Relaxed structures from a DFT study of Rh(CH3)Cl2 adsorbed on Al/Rh-terminated RhAl(110)

They can include metastable forms and reference structures, such as a clean host or a free molecule. Learned potentials proposed many of the starting structures, and made any amorphous part.

A slab (Al32CCl2H3Rh33), relaxed in rev-vdW-DF2 with the first 32 atoms held:
71
Lattice="10.3569 0 0 -3.4523 9.7646 0 0 0 25" pbc="T T F"
Rh 0.863 1.221 6
Al 3.452 1.221 6
Rh 6.042 1.221 6
Al 8.631 1.221 6
Al 0 3.662 6
Rh 2.589 3.662 6
Al 5.178 3.662 6
Rh 7.768 3.662 6
Rh -0.863 6.103 6
Al 1.726 6.103 6
Rh 4.315 6.103 6
Al 6.905 6.103 6
Al -1.726 8.544 6
Rh 0.863 8.544 6
Al 3.452 8.544 6
Rh 6.042 8.544 6
Al 0 0 8.114
Rh 2.589 0 8.114
Al 5.178 0 8.114
Rh 7.768 0 8.114
Rh -0.863 2.441 8.114
Al 1.726 2.441 8.114
Rh 4.315 2.441 8.114
Al 6.905 2.441 8.114
Al -1.726 4.882 8.114
Rh 0.863 4.882 8.114
Al 3.452 4.882 8.114
Rh 6.042 4.882 8.114
Rh -2.589 7.324 8.114
Al 0 7.324 8.114
Rh 2.589 7.324 8.114
Al 5.179 7.324 8.114
Rh 0.863 1.221 10.179
Rh 6.042 1.22 10.22
Rh 2.618 3.642 10.194
Al 0.009 3.673 10.233
Rh 7.769 3.665 10.198
Rh -0.863 6.103 10.181
Al 1.718 6.091 10.233
Rh 4.315 6.103 10.179
Al 6.912 6.115 10.233
Al -1.735 8.533 10.233
Rh 0.861 8.541 10.198
Rh 6.013 8.564 10.194
Al 3.457 1.21 10.253
Al 8.626 1.231 10.253
Al 5.19 3.661 10.253
Al 3.441 8.545 10.253
Rh -0.822 2.466 12.234
Rh 0.874 4.875 12.241
Rh 6.05 4.931 12.234
Rh 2.58 7.276 12.234
Rh 7.756 7.332 12.241
Rh -0.906 9.741 12.234
Rh 7.743 0.018 12.294
Rh 4.338 2.425 12.295
Al 1.728 2.457 12.402
Al 3.438 4.876 12.402
Al 5.191 7.331 12.402
Al 1.654 9.664 12.45
Al 6.903 9.75 12.402
Al 6.976 2.543 12.45
Al -1.698 4.923 12.458
Al -0.029 7.283 12.458
Rh 6.045 1.218 14.328
Cl 4.137 2.568 14.696
Cl 4.516 9.625 14.692
C 6.078 1.194 16.421
H 6.008 0.137 16.705
H 7.047 1.624 16.705
H 5.247 1.774 16.83

A slab (Al32CCl2H3Rh33), relaxed in rev-vdW-DF2 with the first 32 atoms held:
71
Lattice="10.3569 0 0 -3.4523 9.7646 0 0 0 25" pbc="T T F"
Rh 0.863 1.221 6
Al 3.452 1.221 6
Rh 6.042 1.221 6
Al 8.631 1.221 6
Al 0 3.662 6
Rh 2.589 3.662 6
Al 5.178 3.662 6
Rh 7.768 3.662 6
Rh -0.863 6.103 6
Al 1.726 6.103 6
Rh 4.315 6.103 6
Al 6.905 6.103 6
Al -1.726 8.544 6
Rh 0.863 8.544 6
Al 3.452 8.544 6
Rh 6.042 8.544 6
Al 0 0 8.114
Rh 2.589 0 8.114
Al 5.178 0 8.114
Rh 7.768 0 8.114
Rh -0.863 2.441 8.114
Al 1.726 2.441 8.114
Rh 4.315 2.441 8.114
Al 6.905 2.441 8.114
Al -1.726 4.882 8.114
Rh 0.863 4.882 8.114
Al 3.452 4.882 8.114
Rh 6.042 4.882 8.114
Rh -2.589 7.324 8.114
Al 0 7.324 8.114
Rh 2.589 7.324 8.114
Al 5.179 7.324 8.114
Rh 0.892 1.2 10.194
Rh 6.043 1.224 10.198
Al 8.639 1.232 10.233
Al -0.008 3.65 10.233
Rh 2.589 3.662 10.179
Al 5.186 3.674 10.233
Rh 7.768 3.662 10.181
Rh -0.865 6.1 10.198
Rh 4.287 6.123 10.194
Al 6.896 6.091 10.233
Rh 0.863 8.544 10.22
Rh 6.042 8.544 10.179
Al 3.464 1.22 10.254
Al 1.715 6.103 10.253
Al -1.722 8.533 10.253
Al 3.448 8.555 10.253
Rh 7.81 0.024 12.234
Rh -0.852 2.434 12.241
Rh 4.324 2.49 12.234
Rh 0.853 4.835 12.234
Rh 6.03 4.891 12.241
Rh 7.726 7.299 12.234
Rh 2.564 7.34 12.295
Rh -0.841 9.748 12.296
Al 0.002 0.016 12.402
Al 5.251 0.103 12.448
Al 1.712 2.435 12.402
Al 3.465 4.889 12.402
Al 5.176 7.309 12.403
Al 6.934 2.483 12.457
Al 8.602 4.843 12.459
Al -0.071 7.224 12.452
Rh 0.877 8.557 14.328
Cl 2.407 0.123 14.696
Cl 2.782 7.174 14.692
C 0.944 8.583 16.42
H 0.767 7.545 16.73
H 1.956 8.914 16.683
H 0.185 9.257 16.823

A slab (Al32CCl2H3Rh33), relaxed in rev-vdW-DF2 with the first 32 atoms held:
71
Lattice="10.3569 0 0 -3.4523 9.7646 0 0 0 25" pbc="T T F"
Rh 0.863 1.221 6
Al 3.452 1.221 6
Rh 6.042 1.221 6
Al 8.631 1.221 6
Al 0 3.662 6
Rh 2.589 3.662 6
Al 5.178 3.662 6
Rh 7.768 3.662 6
Rh -0.863 6.103 6
Al 1.726 6.103 6
Rh 4.315 6.103 6
Al 6.905 6.103 6
Al -1.726 8.544 6
Rh 0.863 8.544 6
Al 3.452 8.544 6
Rh 6.042 8.544 6
Al 0 0 8.114
Rh 2.589 0 8.114
Al 5.178 0 8.114
Rh 7.768 0 8.114
Rh -0.863 2.441 8.114
Al 1.726 2.441 8.114
Rh 4.315 2.441 8.114
Al 6.905 2.441 8.114
Al -1.726 4.882 8.114
Rh 0.863 4.882 8.114
Al 3.452 4.882 8.114
Rh 6.042 4.882 8.114
Rh -2.589 7.324 8.114
Al 0 7.324 8.114
Rh 2.589 7.324 8.114
Al 5.179 7.324 8.114
Rh 0.863 1.22 10.178
Al 3.454 1.22 10.231
Rh 6.046 1.219 10.18
Al 8.63 1.214 10.233
Al 0.013 3.651 10.246
Rh 2.597 3.66 10.188
Rh 7.766 3.671 10.199
Rh -0.862 6.105 10.203
Al 1.724 6.093 10.246
Rh 4.319 6.1 10.203
Al 6.912 6.113 10.245
Rh 0.868 8.533 10.199
Rh 6.035 8.544 10.185
Al 5.19 3.662 10.265
Al 3.443 8.54 10.266
Al -1.739 8.554 10.256
Rh 2.605 0.042 12.244
Rh 9.489 2.39 12.234
Rh 7.764 0.011 12.258
Rh 4.326 2.412 12.253
Rh 0.932 4.822 12.254
Rh 6.056 4.952 12.301
Rh 2.599 7.239 12.297
Rh 7.745 7.352 12.262
Al 1.728 2.425 12.443
Al 6.901 2.434 12.407
Al -1.655 4.788 12.352
Al 3.508 4.823 12.396
Al -0.034 7.422 12.377
Al 5.141 7.374 12.382
Al -3.435 9.761 12.444
Al 1.74 9.759 12.417
Rh -0.902 6.026 14.273
Cl 1.344 6.848 14.52
Cl 7.177 5.447 14.575
H 0.586 4.376 15.711
C -0.391 4.839 15.898
H -1.173 4.083 16.034
H -0.346 5.53 16.753

A slab (Al32CCl2H3Rh33), relaxed in rev-vdW-DF2 with the first 32 atoms held:
71
Lattice="10.3569 0 0 -3.4523 9.7646 0 0 0 25" pbc="T T F"
Rh 0.863 1.221 6
Al 3.452 1.221 6
Rh 6.042 1.221 6
Al 8.631 1.221 6
Al 0 3.662 6
Rh 2.589 3.662 6
Al 5.178 3.662 6
Rh 7.768 3.662 6
Rh -0.863 6.103 6
Al 1.726 6.103 6
Rh 4.315 6.103 6
Al 6.905 6.103 6
Al -1.726 8.544 6
Rh 0.863 8.544 6
Al 3.452 8.544 6
Rh 6.042 8.544 6
Al 0 0 8.114
Rh 2.589 0 8.114
Al 5.178 0 8.114
Rh 7.768 0 8.114
Rh -0.863 2.441 8.114
Al 1.726 2.441 8.114
Rh 4.315 2.441 8.114
Al 6.905 2.441 8.114
Al -1.726 4.882 8.114
Rh 0.863 4.882 8.114
Al 3.452 4.882 8.114
Rh 6.042 4.882 8.114
Rh -2.589 7.324 8.114
Al 0 7.324 8.114
Rh 2.589 7.324 8.114
Al 5.179 7.324 8.114
Rh 0.856 1.214 10.2
Al 3.457 1.224 10.233
Rh 6.046 1.221 10.189
Al 8.63 1.212 10.244
Rh 2.59 3.659 10.181
Rh 7.766 3.663 10.196
Rh -0.858 6.096 10.186
Al 1.727 6.103 10.234
Rh 4.324 6.101 10.195
Al 6.912 6.107 10.24
Al -1.713 8.535 10.25
Rh 0.865 8.545 10.181
Rh 6.035 8.546 10.205
Al 0.007 3.651 10.264
Al 5.175 3.671 10.264
Al 3.443 8.559 10.268
Rh 2.637 0.018 12.24
Rh 2.56 7.301 12.248
Rh 7.743 0.063 12.304
Rh 4.297 2.439 12.256
Rh 9.459 2.408 12.284
Rh 0.895 4.886 12.257
Rh 6.121 4.906 12.298
Rh -2.512 7.266 12.252
Al 5.085 7.326 12.338
Al 1.723 2.445 12.422
Al 6.832 2.484 12.363
Al -1.646 4.842 12.388
Al 3.462 4.868 12.421
Al 0.016 7.325 12.443
Al -3.334 9.704 12.374
Al 1.737 9.756 12.445
Rh 6.019 8.57 14.273
Cl 8.878 1.054 14.537
Cl 6.186 6.189 14.527
H -2.083 7.894 15.512
C -2.885 8.601 15.756
H -2.499 9.625 15.835
H 6.944 8.3 16.674
